Relaxed structures: Pm-3m SrHg(100) on R-3m MgAl2Se4(0001)

5 cells of SrHg(100) on 6 of MgAl2Se4(0001), with [010] along [1-210]; the film is strained by +2.0% and −1.9% in the plane and +0.1% along its normal. The learned potential PET-MAD placed the film on the substrate, for up to three pairs of terminations. DFT then relaxed up to 6 Å on each side of the interface, with the rest of the substrate held and the rest of the film rigid, and the same atoms of each slab alone.

The interface (24 Al, 15 Hg, 12 Mg, 48 Se and 15 Sr atoms), relaxed in r2SCAN+rVV10:
114
Lattice="3.8742 0 0 0 20.1307 0 0 0 48" pbc="T T F"
Se 1.94 1.104 6.544
Se 0.003 4.459 6.544
Se 1.94 7.814 6.544
Se 0.003 11.169 6.544
Se 1.94 14.524 6.544
Se 0.003 17.88 6.544
Al 0.003 2.222 7.603
Al 1.94 5.577 7.603
Al 0.003 8.932 7.603
Al 1.94 12.288 7.603
Al 0.003 15.643 7.603
Al 1.94 18.998 7.603
Se 0.001 2.236 9.887
Se 1.938 5.591 9.887
Se 0.001 8.946 9.887
Se 1.938 12.301 9.887
Se 0.001 15.656 9.887
Se 1.938 19.012 9.887
Mg 1.937 1.118 11.321
Mg 0 4.473 11.321
Mg 1.937 7.829 11.321
Mg 0 11.184 11.321
Mg 1.937 14.539 11.321
Mg 0 17.894 11.321
Se 0 0 12.753
Se 1.937 3.355 12.753
Se 0 6.71 12.753
Se 1.937 10.065 12.753
Se 0 13.421 12.753
Se 1.937 16.776 12.753
Al 0 0 15.038
Al 1.937 3.355 15.038
Al 0 6.71 15.038
Al 1.937 10.065 15.038
Al 0 13.421 15.038
Al 1.937 16.776 15.038
Se 1.937 1.118 16.09
Se 0 4.473 16.09
Se 1.937 7.829 16.09
Se 0 11.184 16.09
Se 1.937 14.539 16.09
Se 0 17.894 16.09
Se 0 0 19.409
Se 1.937 3.355 19.409
Se 0 6.71 19.409
Se 1.937 10.065 19.409
Se 0 13.421 19.409
Se 1.937 16.776 19.409
Al 1.937 1.118 20.461
Al 0 4.473 20.461
Al 1.937 7.829 20.461
Al 0 11.184 20.461
Al 1.937 14.539 20.461
Al 0 17.894 20.461
Se 1.937 1.118 22.746
Se 0 4.473 22.746
Se 1.937 7.829 22.746
Se 0 11.184 22.746
Se 1.937 14.539 22.746
Se 0 17.894 22.746
Mg 0 0 24.178
Mg 1.937 3.355 24.178
Mg 0 6.71 24.178
Mg 1.937 10.065 24.178
Mg 0 13.421 24.178
Mg 1.937 16.776 24.178
Se 0 2.25 25.606
Se 1.938 5.594 25.606
Se 0 8.938 25.616
Se 1.938 12.306 25.629
Se 0 15.659 25.612
Se 1.938 19.03 25.635
Al 0.004 2.246 27.885
Al 1.939 5.523 27.876
Al 0.002 8.85 27.896
Al 1.94 12.25 27.909
Al 0.004 15.617 27.896
Al 1.942 19.035 27.92
Se 1.939 10.003 28.915
Se 1.941 16.775 28.911
Se 0.005 0.056 29
Se 1.941 3.332 28.987
Se 0.002 6.623 28.984
Se 0.003 13.411 28.985
Sr 1.941 1.294 31.85
Sr 1.941 5.332 31.856
Sr 1.94 13.389 31.886
Sr 1.94 9.387 32.057
Sr 1.94 17.381 32.057
Hg 0.004 3.312 33.628
Hg 0.004 7.298 33.739
Hg 0.003 11.428 33.745
Hg 0.003 15.343 33.746
Hg 0.003 19.469 33.735
Sr 1.94 1.32 35.707
Sr 1.941 5.311 35.704
Sr 1.94 13.383 35.741
Sr 1.94 9.35 35.76
Sr 1.94 17.418 35.761
Hg 0.003 3.317 37.711
Hg 0.003 7.343 37.711
Hg 0.003 11.369 37.711
Hg 0.003 15.395 37.711
Hg 0.003 19.422 37.711
Sr 1.938 1.298 39.656
Sr 1.938 5.325 39.656
Sr 1.938 9.351 39.656
Sr 1.938 13.377 39.656
Sr 1.938 17.403 39.656
Hg 0.002 3.309 41.527
Hg 0.002 7.335 41.527
Hg 0.002 11.361 41.527
Hg 0.002 15.387 41.527
Hg 0.002 19.413 41.527

The strained slab of Pm-3m SrHg(100) alone (15 Hg and 15 Sr atoms), relaxed in r2SCAN+rVV10:
30
Lattice="3.8742 0 0 0 20.1307 0 0 0 23.04" pbc="T T F"
Sr 1.94 1.308 6.746
Sr 1.94 5.334 6.746
Sr 1.94 9.36 6.746
Sr 1.94 13.386 6.746
Sr 1.94 17.412 6.746
Hg 0.003 3.321 8.557
Hg 0.003 7.347 8.557
Hg 0.003 11.373 8.557
Hg 0.003 15.399 8.557
Hg 0.003 19.426 8.557
Sr 1.94 1.307 10.558
Sr 1.94 5.333 10.558
Sr 1.94 9.36 10.558
Sr 1.94 13.386 10.558
Sr 1.94 17.412 10.558
Hg 0.002 3.321 12.533
Hg 0.002 7.347 12.533
Hg 0.002 11.373 12.533
Hg 0.002 15.399 12.533
Hg 0.002 19.425 12.533
Sr 1.937 1.302 14.478
Sr 1.937 5.328 14.478
Sr 1.937 9.355 14.478
Sr 1.937 13.381 14.478
Sr 1.937 17.407 14.478
Hg 0 3.312 16.349
Hg 0 7.339 16.349
Hg 0 11.365 16.349
Hg 0 15.391 16.349
Hg 0 19.417 16.349

The interface (24 Al, 15 Hg, 12 Mg, 48 Se and 15 Sr atoms), relaxed in r2SCAN+rVV10:
114
Lattice="3.8742 0 0 0 20.1307 0 0 0 50.4" pbc="T T F"
Se 1.94 1.104 7.653
Se 0.003 4.459 7.653
Se 1.94 7.814 7.653
Se 0.003 11.169 7.653
Se 1.94 14.524 7.653
Se 0.003 17.88 7.653
Al 0.003 2.222 8.713
Al 1.94 5.577 8.713
Al 0.003 8.932 8.713
Al 1.94 12.288 8.713
Al 0.003 15.643 8.713
Al 1.94 18.998 8.713
Se 0.001 2.236 10.996
Se 1.938 5.591 10.996
Se 0.001 8.946 10.996
Se 1.938 12.301 10.996
Se 0.001 15.656 10.996
Se 1.938 19.012 10.996
Mg 1.937 1.118 12.43
Mg 0 4.473 12.43
Mg 1.937 7.829 12.43
Mg 0 11.184 12.43
Mg 1.937 14.539 12.43
Mg 0 17.894 12.43
Se 0 0 13.863
Se 1.937 3.355 13.863
Se 0 6.71 13.863
Se 1.937 10.065 13.863
Se 0 13.421 13.863
Se 1.937 16.776 13.863
Al 0 0 16.148
Al 1.937 3.355 16.148
Al 0 6.71 16.148
Al 1.937 10.065 16.148
Al 0 13.421 16.148
Al 1.937 16.776 16.148
Se 1.937 1.118 17.2
Se 0 4.473 17.2
Se 1.937 7.829 17.2
Se 0 11.184 17.2
Se 1.937 14.539 17.2
Se 0 17.894 17.2
Se 0 0 20.518
Se 1.937 3.355 20.518
Se 0 6.71 20.518
Se 1.937 10.065 20.518
Se 0 13.421 20.518
Se 1.937 16.776 20.518
Al 1.937 1.118 21.57
Al 0 4.473 21.57
Al 1.937 7.829 21.57
Al 0 11.184 21.57
Al 1.937 14.539 21.57
Al 0 17.894 21.57
Se 1.937 1.118 23.855
Se 0 4.473 23.855
Se 1.937 7.829 23.855
Se 0 11.184 23.855
Se 1.937 14.539 23.855
Se 0 17.894 23.855
Mg 0 0 25.287
Mg 1.937 3.355 25.287
Mg 0 6.71 25.287
Mg 1.937 10.065 25.287
Mg 0 13.421 25.287
Mg 1.937 16.776 25.287
Se 0.002 2.236 26.725
Se 1.935 5.592 26.729
Se 0.002 8.947 26.727
Se 1.935 12.304 26.72
Se 0.002 15.658 26.716
Se 1.935 19.012 26.719
Al 0.007 2.249 29.011
Al 1.931 5.604 29.018
Al 0.003 8.95 29.014
Al 1.928 12.303 29.005
Al 0.011 15.661 28.999
Al 1.928 19.02 29.003
Se 3.865 0.003 30.066
Se 1.945 3.362 30.079
Se 3.866 6.719 30.089
Se 1.943 10.075 30.076
Se 3.864 13.431 30.062
Se 1.948 16.781 30.059
Hg 0.958 4.785 33.123
Hg 0.959 8.795 33.139
Hg 1.002 0.774 33.151
Hg 1.001 12.779 33.165
Hg 0.92 16.891 33.171
Sr 2.88 2.778 34.987
Sr 2.939 6.787 34.979
Sr 2.887 10.801 35.003
Sr 2.906 14.84 34.984
Sr 2.915 18.886 35.003
Hg 0.967 0.759 36.943
Hg 0.97 4.781 36.933
Hg 0.97 8.798 36.937
Hg 0.967 12.835 36.939
Hg 0.967 16.856 36.941
Sr 2.905 2.767 38.902
Sr 2.905 6.793 38.902
Sr 2.905 10.819 38.902
Sr 2.905 14.845 38.902
Sr 2.905 18.871 38.902
Hg 0.968 0.756 40.929
Hg 0.968 4.782 40.929
Hg 0.968 8.808 40.929
Hg 0.968 12.834 40.929
Hg 0.968 16.86 40.929
Sr 2.905 2.766 42.786
Sr 2.905 6.792 42.786
Sr 2.905 10.818 42.786
Sr 2.905 14.844 42.786
Sr 2.905 18.87 42.786

The strained slab of Pm-3m SrHg(100) alone (15 Hg and 15 Sr atoms), relaxed in r2SCAN+rVV10:
30
Lattice="3.8742 0 0 0 20.1307 0 0 0 23.04" pbc="T T F"
Hg 0.965 0.751 6.689
Hg 0.965 4.777 6.689
Hg 0.965 8.804 6.689
Hg 0.965 12.83 6.689
Hg 0.965 16.856 6.689
Sr 2.902 2.768 8.56
Sr 2.902 6.794 8.56
Sr 2.902 10.82 8.56
Sr 2.902 14.846 8.56
Sr 2.902 18.873 8.56
Hg 0.965 0.758 10.509
Hg 0.965 4.784 10.509
Hg 0.965 8.81 10.509
Hg 0.965 12.836 10.509
Hg 0.965 16.862 10.509
Sr 2.903 2.768 12.467
Sr 2.903 6.794 12.467
Sr 2.903 10.82 12.467
Sr 2.903 14.846 12.467
Sr 2.903 18.872 12.467
Hg 0.965 0.757 14.494
Hg 0.965 4.783 14.494
Hg 0.965 8.809 14.494
Hg 0.965 12.835 14.494
Hg 0.965 16.862 14.494
Sr 2.902 2.767 16.351
Sr 2.902 6.793 16.351
Sr 2.902 10.819 16.351
Sr 2.902 14.846 16.351
Sr 2.902 18.872 16.351
